Relaxed crystal structures

LiGaP4O12 (Pbcn), relaxed in r2SCAN+rVV10:
{"group": "Pbcn", "cell": {"a": 12.534, "b": 8.2, "c": 8.925}, "sites": [["Li", "4c", 0, 0.0036, 0.25], ["Ga", "4c", 0, 0.3684, 0.25], ["P", "8d", 0.1386, 0.1789, 0.0019], ["P", "8d", 0.1501, 0.4617, 0.5097], ["O", "8d", 0.0588, 0.1907, 0.1279], ["O", "8d", 0.0661, 0.462, 0.6288], ["O", "8d", 0.1094, 0.0895, 0.8657], ["O", "8d", 0.1276, 0.3627, 0.3727], ["O", "8d", 0.1793, 0.358, 0.9605], ["O", "8d", 0.2427, 0.1033, 0.0812]]}

PO2 (R3m), relaxed in r2SCAN+rVV10:
{"group": "R3m", "cell": {"a": 4.915, "c": 12.214}, "sites": [["P", "3a", 0, 0, 0.057], ["P", "3a", 0, 0, 0.738], ["O", "3a", 0, 0, 0.1764], ["O", "9b", 0.8324, 0.1676, 0.0011]]}

PO2 (P21/m), relaxed in r2SCAN+rVV10:
{"group": "P2_1/m", "cell": {"a": 8.751, "b": 4.913, "c": 6.981, "beta": 90.29}, "sites": [["P", "2e", 0.243, 0.25, 0.3021], ["P", "2e", 0.0893, 0.75, 0.1698], ["P", "2e", 0.2788, 0.75, 0.8146], ["P", "2e", 0.426, 0.25, 0.6586], ["O", "2e", 0.9389, 0.75, 0.079], ["O", "2e", 0.2372, 0.75, 0.0353], ["O", "2e", 0.1579, 0.75, 0.6735], ["O", "2e", 0.2704, 0.25, 0.5354], ["O", "4f", 0.1217, 0.9983, 0.3043], ["O", "4f", 0.393, 0.001, 0.8087]]}

PO2 (Pmn21), relaxed in r2SCAN+rVV10:
{"group": "Pmn2_1", "cell": {"a": 4.898, "b": 4.593, "c": 6.594}, "sites": [["P", "2a", 0, 1.0626, 0.315], ["P", "2a", 0, 0.3155, 0.7617], ["O", "2a", 0, 0.2206, 0.5348], ["O", "2a", 0, 0.6321, 0.7898], ["O", "4b", 0.2449, 0.8247, 0.3652]]}

P2O5 (Pmn21), relaxed in r2SCAN+rVV10:
{"group": "Pmn2_1", "cell": {"a": 4.902, "b": 14.481, "c": 7.144}, "sites": [["P", "2a", 0, 0.9927, 0.2973], ["P", "2a", 0, 0.0973, 0.6572], ["P", "2a", 0, 0.3055, 0.1978], ["P", "2a", 0, 0.678, 0.2002], ["P", "2a", 0, 0.4092, 0.844], ["P", "2a", 0, 0.7848, 0.8433], ["O", "2a", 0, 0.0146, 0.5142], ["O", "2a", 0, 0.0679, 0.1649], ["O", "2a", 0, 0.1914, 0.5854], ["O", "2a", 0, 0.3217, 0.9785], ["O", "2a", 0, 0.7023, 0.9854], ["O", "2a", 0, 0.3852, 0.319], ["O", "2a", 0, 0.7522, 0.3356], ["O", "2a", 0, 0.4988, 0.9312], ["O", "2a", 0, 0.8792, 0.9138], ["O", "4b", 0.2519, 0.9248, 0.2894], ["O", "4b", 0.2522, 0.2378, 0.2115], ["O", "4b", 0.251, 0.6101, 0.2098]]}

PO2 (Cm), relaxed in r2SCAN+rVV10:
{"group": "Cm", "cell": {"a": 7.651, "b": 4.886, "c": 4.647, "beta": 121.15}, "sites": [["P", "2a", 0.2278, 0, 0.0164], ["P", "2a", 0.7771, 0, 0.6813], ["O", "2a", 0.0054, 0, -0.011], ["O", "2a", 0.7511, 0, 0.3462], ["O", "4b", 0.6743, 0.2539, 0.7372]]}

P8O17 (P21/m), relaxed in r2SCAN+rVV10:
{"group": "P2_1/m", "cell": {"a": 17.723, "b": 4.897, "c": 7.04, "beta": 92.35}, "sites": [["P", "2e", 0.1155, 0.25, 0.6992], ["P", "2e", 0.0411, 0.75, 0.8265], ["P", "2e", 0.1216, 0.75, 0.2], ["P", "2e", 0.1964, 0.25, 0.3415], ["P", "2e", 0.3563, 0.25, 0.8524], ["P", "2e", 0.285, 0.75, 0.6883], ["P", "2e", 0.3784, 0.75, 0.3438], ["P", "2e", 0.4523, 0.25, 0.202], ["O", "2e", 0.1129, 0.75, 0.9648], ["O", "2e", 0.9667, 0.75, 0.9105], ["O", "2e", 0.1248, 0.25, 0.4678], ["O", "2e", 0.2704, 0.25, 0.4424], ["O", "2e", 0.4223, 0.25, 0.7368], ["O", "2e", 0.2085, 0.75, 0.6041], ["O", "2e", 0.3551, 0.75, 0.5603], ["O", "2e", 0.3199, 0.75, 0.1949], ["O", "2e", 0.3717, 0.25, 0.0729], ["O", "4f", 0.053, 0.0006, 0.6916], ["O", "4f", 0.1831, 1.001, 0.2046], ["O", "4f", 0.3002, 0.9996, 0.8266], ["O", "4f", 0.4336, 0.0018, 0.3466]]}

P12O25 (P21/m), relaxed in r2SCAN+rVV10:
{"group": "P2_1/m", "cell": {"a": 26.054, "b": 4.896, "c": 7.038, "beta": 91.59}, "sites": [["P", "2e", 0.0776, 0.25, 0.823], ["P", "2e", 0.0274, 0.75, 0.6822], ["P", "2e", 0.0824, 0.75, 0.3234], ["P", "2e", 0.1326, 0.25, 0.193], ["P", "2e", 0.2385, 0.25, 0.7116], ["P", "2e", 0.1879, 0.75, 0.8415], ["P", "2e", 0.2427, 0.75, 0.2124], ["P", "2e", 0.2936, 0.25, 0.3512], ["P", "2e", 0.4023, 0.25, 0.8571], ["P", "2e", 0.3537, 0.75, 0.6954], ["P", "2e", 0.4173, 0.75, 0.3478], ["P", "2e", 0.4676, 0.25, 0.2035], ["O", "2e", 0.0764, 0.75, 0.5566], ["O", "2e", 0.977, 0.75, 0.5829], ["O", "2e", 0.0835, 0.25, 0.0575], ["O", "2e", 0.1828, 0.25, 0.1036], ["O", "2e", 0.2367, 0.75, 0.9775], ["O", "2e", 0.1372, 0.75, 0.9277], ["O", "2e", 0.2448, 0.25, 0.4799], ["O", "2e", 0.3439, 0.25, 0.4499], ["O", "2e", 0.4471, 0.25, 0.7392], ["O", "2e", 0.3018, 0.75, 0.6137], ["O", "2e", 0.4015, 0.75, 0.565], ["O", "2e", 0.3776, 0.75, 0.2007], ["O", "2e", 0.4128, 0.25, 0.0771], ["O", "4f", 0.0348, 0.001, 0.8188], ["O", "4f", 0.1252, 0.999, 0.3282], ["O", "4f", 0.1959, 0.0006, 0.7061], ["O", "4f", 0.2846, 0.001, 0.2147], ["O", "4f", 0.3641, 0.9996, 0.8332], ["O", "4f", 0.4549, 0.0018, 0.3488]]}

P12O25 (P21/m), relaxed in r2SCAN+rVV10:
{"group": "P2_1/m", "cell": {"a": 25.455, "b": 4.895, "c": 7.045, "beta": 89.55}, "sites": [["P", "2e", 0.0794, 0.25, 0.3129], ["P", "2e", 0.028, 0.75, 0.1786], ["P", "2e", 0.0842, 0.75, 0.8128], ["P", "2e", 0.1356, 0.25, 0.6756], ["P", "2e", 0.2433, 0.25, 0.1782], ["P", "2e", 0.1917, 0.75, 0.3156], ["P", "2e", 0.2479, 0.75, 0.6785], ["P", "2e", 0.2993, 0.25, 0.8126], ["P", "2e", 0.4062, 0.25, 0.3113], ["P", "2e", 0.3578, 0.75, 0.1651], ["P", "2e", 0.4142, 0.75, 0.797], ["P", "2e", 0.4685, 0.25, 0.6696], ["O", "2e", 0.0782, 0.75, 0.0467], ["O", "2e", 0.9765, 0.75, 0.0861], ["O", "2e", 0.0854, 0.25, 0.5465], ["O", "2e", 0.1871, 0.25, 0.5802], ["O", "2e", 0.2418, 0.75, 0.4452], ["O", "2e", 0.1401, 0.75, 0.4103], ["O", "2e", 0.249, 0.25, 0.9443], ["O", "2e", 0.3506, 0.25, 0.9055], ["O", "2e", 0.4061, 0.75, 0.0314], ["O", "2e", 0.3049, 0.75, 0.0843], ["O", "2e", 0.419, 0.25, 0.5295], ["O", "2e", 0.5208, 0.25, 0.5836], ["O", "2e", 0.4479, 0.25, 0.1725], ["O", "4f", 0.0356, 0.001, 0.3142], ["O", "4f", 0.128, 0.999, 0.8117], ["O", "4f", 0.1996, 0.001, 0.1797], ["O", "4f", 0.2916, 0.999, 0.6766], ["O", "4f", 0.3662, 0.9992, 0.3055], ["O", "4f", 0.4566, 1, 0.7999]]}

P12O25 (Pmn21), relaxed in r2SCAN+rVV10:
{"group": "Pmn2_1", "cell": {"a": 4.896, "b": 25.562, "c": 7.02}, "sites": [["P", "2a", 0, 0.9932, 0.306], ["P", "2a", 0, 0.0565, 0.6635], ["P", "2a", 0, 0.1708, 0.1872], ["P", "2a", 0, 0.2268, 0.8208], ["P", "2a", 0, 0.3342, 0.3133], ["P", "2a", 0, 0.3906, 0.6783], ["P", "2a", 0, 0.4974, 0.1842], ["P", "2a", 0, 0.5538, 0.8193], ["P", "2a", 0, 0.6606, 0.3134], ["P", "2a", 0, 0.7169, 0.6783], ["P", "2a", 0, 0.8251, 0.1877], ["P", "2a", 0, 0.8815, 0.8195], ["O", "2a", 0, 0.0081, 0.5251], ["O", "2a", 0, 0.0342, 0.1654], ["O", "2a", 0, 0.1093, 0.5854], ["O", "2a", 0, 0.1772, 0.9527], ["O", "2a", 0, 0.2785, 0.9117], ["O", "2a", 0, 0.3406, 0.5475], ["O", "2a", 0, 0.4419, 0.584], ["O", "2a", 0, 0.5038, 0.9499], ["O", "2a", 0, 0.6051, 0.9138], ["O", "2a", 0, 0.6669, 0.5477], ["O", "2a", 0, 0.7681, 0.5838], ["O", "2a", 0, 0.8322, 0.9551], ["O", "2a", 0, 0.9331, 0.9102], ["O", "4b", 0.2501, 0.9538, 0.3005], ["O", "4b", 0.251, 0.1282, 0.184], ["O", "4b", 0.249, 0.2907, 0.3146], ["O", "4b", 0.249, 0.4538, 0.183], ["O", "4b", 0.2489, 0.617, 0.3144], ["O", "4b", 0.2493, 0.7817, 0.1845]]}
